Relaxed structures: Pmn21 Cu2ZnSiS4(010) on P4/nmm BaHCl(001)

3 cells of Cu2ZnSiS4(010) on 7 of BaHCl(001), with [10-1] along [120]; the film is strained by +3.1% and −2.8% in the plane and −0.2% along its normal. The learned potential PET-MAD placed the film on the substrate, for up to three pairs of terminations. DFT then relaxed up to 6 Å on each side of the interface, with the rest of the substrate held and the rest of the film rigid, and the same atoms of each slab alone.

The interface (42 Ba, 42 Cl, 36 Cu, 42 H, 72 S, 18 Si and 18 Zn atoms), relaxed in r2SCAN+rVV10:
270
Lattice="4.369 8.7381 0 -13.1071 4.369 0 0 0 51.84" pbc="T T F"
Cl -10.922 4.371 6.513
Cl -6.553 4.371 6.513
Cl -2.184 4.371 6.513
Cl 2.185 4.371 6.513
Cl -6.553 8.74 6.513
Cl -2.184 8.74 6.513
Cl 2.185 8.74 6.513
Ba -4.367 2.184 7.551
Ba 0.002 2.184 7.551
Ba -8.736 6.553 7.551
Ba -4.367 6.553 7.551
Ba 0.002 6.553 7.551
Ba -8.736 10.922 7.551
Ba -4.367 10.922 7.551
H -2.189 2.182 9.045
H -8.739 4.366 9.045
H -4.37 4.366 9.045
H -0.001 4.366 9.045
H -10.927 6.551 9.045
H -6.558 6.551 9.045
H -2.189 6.551 9.045
H 2.18 6.551 9.045
H -8.739 8.735 9.045
H -4.37 8.735 9.045
H -0.001 8.735 9.045
H 4.368 8.735 9.045
H -6.558 10.921 9.045
H -2.189 10.921 9.045
Ba -10.926 4.371 10.533
Ba -6.557 4.371 10.533
Ba -2.188 4.371 10.533
Ba 2.181 4.371 10.533
Ba -6.557 8.74 10.533
Ba -2.188 8.74 10.533
Ba 2.181 8.74 10.533
Cl -4.369 2.184 11.525
Cl 0 2.184 11.525
Cl -8.738 6.554 11.525
Cl -4.369 6.554 11.525
Cl 0 6.554 11.525
Cl -8.738 10.923 11.525
Cl -4.369 10.923 11.525
Cl -10.923 4.369 13.727
Cl -6.554 4.369 13.727
Cl -2.185 4.369 13.727
Cl 2.185 4.369 13.727
Cl -6.554 8.738 13.727
Cl -2.185 8.738 13.727
Cl 2.184 8.738 13.727
Ba -4.369 2.184 14.723
Ba 0 2.184 14.723
Ba -8.738 6.554 14.723
Ba -4.369 6.554 14.723
Ba 0 6.554 14.723
Ba -8.738 10.923 14.723
Ba -4.369 10.923 14.723
H 0 0 16.22
H -6.554 2.185 16.22
H -2.185 2.184 16.22
H -8.738 4.369 16.22
H -4.369 4.369 16.22
H 0 4.369 16.22
H -10.923 6.554 16.22
H -6.554 6.554 16.22
H -2.185 6.554 16.22
H 2.184 6.554 16.22
H -8.738 8.738 16.22
H -4.369 8.738 16.22
H 0 8.738 16.22
H -6.554 10.923 16.22
Ba -10.923 4.369 17.717
Ba -6.554 4.369 17.717
Ba -2.185 4.369 17.717
Ba 2.185 4.369 17.717
Ba -6.554 8.738 17.717
Ba -2.185 8.738 17.717
Ba 2.184 8.738 17.717
Cl -4.369 2.184 18.713
Cl 0 2.184 18.713
Cl -8.738 6.554 18.713
Cl -4.369 6.554 18.713
Cl 0 6.554 18.713
Cl -8.738 10.923 18.713
Cl -4.369 10.923 18.713
Cl -10.923 4.369 20.915
Cl -6.554 4.369 20.915
Cl -2.185 4.369 20.915
Cl 2.185 4.369 20.915
Cl -6.554 8.738 20.915
Cl -2.185 8.738 20.915
Cl 2.184 8.738 20.915
Ba -4.397 2.2 21.901
Ba 0.021 2.151 21.914
Ba -8.724 6.54 21.938
Ba -0.001 6.549 21.873
Ba -4.391 6.6 21.919
Ba -8.72 10.869 21.908
Ba -4.392 10.934 21.93
H -2.19 2.171 23.203
H -4.417 4.429 23.314
H 0.04 4.364 23.268
H 2.215 6.483 23.315
H -2.204 6.614 23.285
H -0.045 8.728 23.27
H -6.62 2.227 23.398
H -10.865 6.488 23.422
H -8.694 13.002 23.368
H -8.752 4.361 23.482
H -6.57 6.596 23.513
H -8.696 8.695 23.519
H -4.428 8.8 23.498
H -6.559 10.877 23.565
Ba -2.17 4.376 24.662
Ba 2.133 8.72 24.688
Ba 2.101 4.336 24.867
Ba -6.477 4.37 24.936
Ba -2.134 8.754 24.852
Ba -10.988 4.358 24.982
Ba -6.544 8.713 25.122
Cl -4.251 2.178 25.456
Cl -0.142 2.176 25.46
Cl -0.025 6.543 25.531
Cl -4.142 6.513 25.824
Cl -9.091 10.912 26.015
Cl -8.831 6.428 26.055
Cl -4.217 11.043 26.115
S 0.323 4.576 28.191
S -0.462 8.538 28.171
S -5.613 3.243 28.292
S -12.031 5.497 28.313
S -6.287 7.065 28.324
S -6.921 10.426 28.336
Cu -7.772 2.643 28.401
Cu -8.398 6.33 28.486
Cu -9.085 10 28.546
Cu -0.964 0.519 28.85
Cu -1.738 4.134 28.807
Cu -2.43 7.8 28.81
S -2.482 2.098 29.161
S -9.736 7.975 29.236
Si -4.602 1.643 29.268
Si 1.302 3.028 29.309
Zn 0.482 6.674 29.323
S -3.895 9.386 29.317
Zn -5.33 5.255 29.442
Si -5.978 8.861 29.414
Zn -11.062 3.725 29.503
S -8.822 4.355 29.469
S -3.036 5.789 29.5
S 2.775 7.237 29.496
S 0.628 2.892 31.342
S -0.794 10.183 31.332
Zn -1.626 2.29 31.352
Zn -8.898 8.129 31.395
S -6.65 8.717 31.431
Zn -3.038 9.603 31.445
Si -8.156 4.511 31.5
Si -2.332 5.951 31.529
S -0.263 6.48 31.528
Si 3.468 7.401 31.527
S -6.088 5.029 31.609
S -7.569 12.297 31.623
Cu -4.816 3.37 32.495
S -2.664 4.073 32.533
Cu 0.984 4.834 32.484
Cu -11.427 5.603 32.492
S -9.215 6.068 32.535
Cu -5.572 7.043 32.514
Cu 0.227 8.49 32.484
S 2.433 8.986 32.541
S -9.974 9.906 32.548
Cu -6.267 10.671 32.511
S -4.129 11.384 32.539
S -3.371 7.516 32.558
Cu -1.202 0.453 34.716
Cu -7.788 2.688 34.719
S -5.566 3.148 34.658
Cu -1.963 4.145 34.719
S 0.26 4.604 34.658
S -12.149 5.546 34.667
Cu -8.484 6.279 34.716
S -6.324 7.003 34.667
Cu -2.659 7.735 34.716
S -0.499 8.459 34.667
Cu -9.245 9.97 34.719
S -7.022 10.43 34.658
S -2.462 2.112 35.63
S -9.744 7.938 35.63
S -3.919 9.394 35.63
Si -4.531 1.585 35.703
Si 1.294 3.041 35.703
Si -5.987 8.866 35.703
Zn -11.118 3.753 35.807
Zn -5.293 5.209 35.807
Zn 0.533 6.666 35.807
S -8.86 4.345 35.862
S -3.035 5.801 35.862
S 2.791 7.257 35.862
S 0.607 2.891 37.718
S -6.675 8.716 37.718
S -0.85 10.172 37.718
Zn -1.65 2.3 37.778
Zn -8.932 8.125 37.778
Zn -3.107 9.581 37.778
Si -8.176 4.499 37.879
Si -2.35 5.955 37.879
Si 3.475 7.411 37.879
S -6.106 5.026 37.955
S -0.281 6.482 37.955
S -7.562 12.307 37.955
Cu -4.84 3.369 38.866
S -2.682 4.091 38.917
Cu 0.985 4.826 38.866
Cu -11.432 5.606 38.866
S -9.209 6.062 38.923
Cu -5.607 7.062 38.866
S -3.383 7.519 38.923
Cu 0.219 8.518 38.866
S 2.442 8.975 38.923
S -9.964 9.916 38.917
Cu -6.297 10.651 38.866
S -4.138 11.372 38.917
S -5.577 3.166 41.02
S 0.249 4.622 41.02
S -12.154 5.539 41.028
S -6.329 6.996 41.028
S -0.504 8.452 41.028
S -7.033 10.448 41.02
Cu -1.198 0.444 41.094
Cu -7.791 2.688 41.096
Cu -1.966 4.144 41.096
Cu -8.48 6.269 41.094
Cu -2.655 7.725 41.094
Cu -9.247 9.97 41.096
Si -4.53 1.592 42.032
S -2.46 2.111 41.99
Si 1.296 3.048 42.032
S -9.742 7.936 41.99
Si -5.986 8.873 42.032
S -3.916 9.393 41.99
Zn -11.091 3.764 42.193
S -8.836 4.349 42.245
Zn -5.266 5.22 42.193
S -3.01 5.805 42.245
Zn 0.56 6.677 42.193
S 2.815 7.261 42.245
S 0.581 2.887 44.041
S -6.7 8.712 44.041
S -0.875 10.168 44.041
Zn -1.721 2.317 44.194
Zn -9.003 8.143 44.194
Zn -3.178 9.599 44.194
Si -8.208 4.516 44.306
Si -2.382 5.973 44.306
Si 3.443 7.429 44.306
S -6.107 5 44.365
S -0.281 6.456 44.365
S -7.563 12.281 44.365
Cu -4.554 3.429 44.687
Cu 1.271 4.885 44.687
Cu -11.204 5.597 44.678
Cu -5.379 7.053 44.678
Cu 0.447 8.509 44.678
Cu -6.011 10.71 44.687
S -2.614 4.142 45.4
S -9.179 6.092 45.368
S -3.354 7.548 45.368
S 2.472 9.005 45.368
S -9.896 9.967 45.4
S -4.07 11.424 45.4

The strained slab of Pmn21 Cu2ZnSiS4(010) alone (36 Cu, 72 S, 18 Si and 18 Zn atoms), relaxed in r2SCAN+rVV10:
144
Lattice="4.369 8.7381 0 -13.1071 4.369 0 0 0 30.24" pbc="T T F"
S -5.558 3.162 6.539
S 0.267 4.618 6.539
S -12.106 5.566 6.517
S -6.281 7.022 6.517
S -0.455 8.479 6.517
S -7.014 10.444 6.539
Cu -0.963 0.49 7.192
Cu -7.59 2.651 7.198
Cu -1.764 4.107 7.198
Cu -8.244 6.316 7.192
Cu -2.419 7.772 7.192
Cu -9.046 9.933 7.198
Si -4.599 1.579 7.604
S -2.489 2.064 7.552
Si 1.227 3.035 7.604
S -9.771 7.89 7.552
Si -6.055 8.861 7.604
S -3.945 9.346 7.552
Zn -11.205 3.749 7.715
Zn -5.379 5.205 7.715
Zn 0.446 6.661 7.715
S -8.905 4.313 7.853
S -3.079 5.769 7.853
S 2.746 7.226 7.853
Zn -1.643 2.285 9.721
S 0.61 2.873 9.662
Zn -8.925 8.11 9.721
S -6.672 8.698 9.662
Zn -3.099 9.567 9.721
S -0.847 10.154 9.662
Si -8.2 4.48 9.874
S -6.128 5.002 9.91
Si -2.374 5.936 9.874
S -0.303 6.458 9.91
Si 3.451 7.393 9.874
S -7.584 12.284 9.91
Cu -4.859 3.347 10.816
Cu 0.966 4.803 10.816
Cu -11.455 5.576 10.817
Cu -5.629 7.032 10.817
Cu 0.196 8.489 10.817
Cu -6.316 10.629 10.816
S -2.711 4.059 10.881
S -9.246 6.054 10.887
S -3.421 7.51 10.887
S 2.405 8.966 10.887
S -9.993 9.885 10.881
S -4.168 11.341 10.881
Cu -1.228 0.432 13.045
Cu -7.814 2.667 13.048
S -5.592 3.127 12.988
Cu -1.989 4.123 13.048
S 0.234 4.583 12.988
S -12.175 5.525 12.996
Cu -8.51 6.257 13.045
S -6.35 6.981 12.996
Cu -2.685 7.714 13.045
S -0.525 8.438 12.996
Cu -9.271 9.948 13.048
S -7.048 10.408 12.988
Si -4.557 1.563 14.032
S -2.488 2.091 13.959
Si 1.268 3.019 14.032
S -9.77 7.916 13.959
Si -6.013 8.845 14.032
S -3.945 9.373 13.959
Zn -11.144 3.732 14.136
Zn -5.319 5.188 14.136
Zn 0.507 6.644 14.136
S -8.886 4.323 14.191
S -3.061 5.779 14.191
S 2.765 7.236 14.191
S 0.58 2.869 16.048
S -6.701 8.694 16.048
S -0.876 10.151 16.048
Zn -1.676 2.278 16.107
Zn -8.958 8.104 16.107
Zn -3.133 9.56 16.107
Si -8.202 4.477 16.208
Si -2.377 5.933 16.208
Si 3.449 7.39 16.208
S -6.132 5.004 16.284
S -0.307 6.46 16.284
S -7.589 12.286 16.284
Cu -4.867 3.348 17.195
S -2.708 4.069 17.247
Cu 0.959 4.804 17.195
Cu -11.458 5.584 17.195
Cu -5.633 7.04 17.195
Cu 0.193 8.497 17.195
S -9.99 9.895 17.247
Cu -6.323 10.63 17.195
S -4.164 11.351 17.247
S -9.235 6.041 17.252
S -3.409 7.497 17.252
S 2.416 8.954 17.252
S -5.603 3.144 19.349
S 0.222 4.601 19.349
S -7.059 10.426 19.349
Cu -1.224 0.422 19.423
Cu -7.817 2.666 19.425
Cu -1.992 4.123 19.425
S -12.18 5.518 19.357
Cu -8.506 6.247 19.423
S -6.355 6.974 19.357
Cu -2.681 7.704 19.423
S -0.53 8.43 19.357
Cu -9.273 9.948 19.425
S -2.486 2.089 20.32
S -9.768 7.915 20.32
S -3.942 9.371 20.32
Si -4.556 1.57 20.362
Si 1.27 3.026 20.362
Si -6.012 8.852 20.362
Zn -11.117 3.743 20.522
Zn -5.292 5.199 20.522
Zn 0.534 6.655 20.522
S -8.862 4.327 20.575
S -3.037 5.784 20.575
S 2.789 7.24 20.575
S 0.555 2.865 22.37
S -6.726 8.691 22.37
S -0.901 10.147 22.37
Zn -1.747 2.296 22.523
Zn -9.029 8.121 22.523
Zn -3.204 9.577 22.523
Si -8.234 4.495 22.636
Si -2.409 5.951 22.636
Si 3.417 7.408 22.636
S -6.133 4.978 22.694
S -0.308 6.434 22.694
S -7.589 12.26 22.694
Cu -4.58 3.407 23.016
Cu 1.245 4.864 23.016
Cu -11.23 5.575 23.008
Cu -5.405 7.032 23.008
Cu 0.42 8.488 23.008
Cu -6.037 10.689 23.016
S -2.64 4.12 23.729
S -9.205 6.07 23.697
S -3.38 7.527 23.697
S 2.446 8.983 23.697
S -9.922 9.946 23.729
S -4.096 11.402 23.729
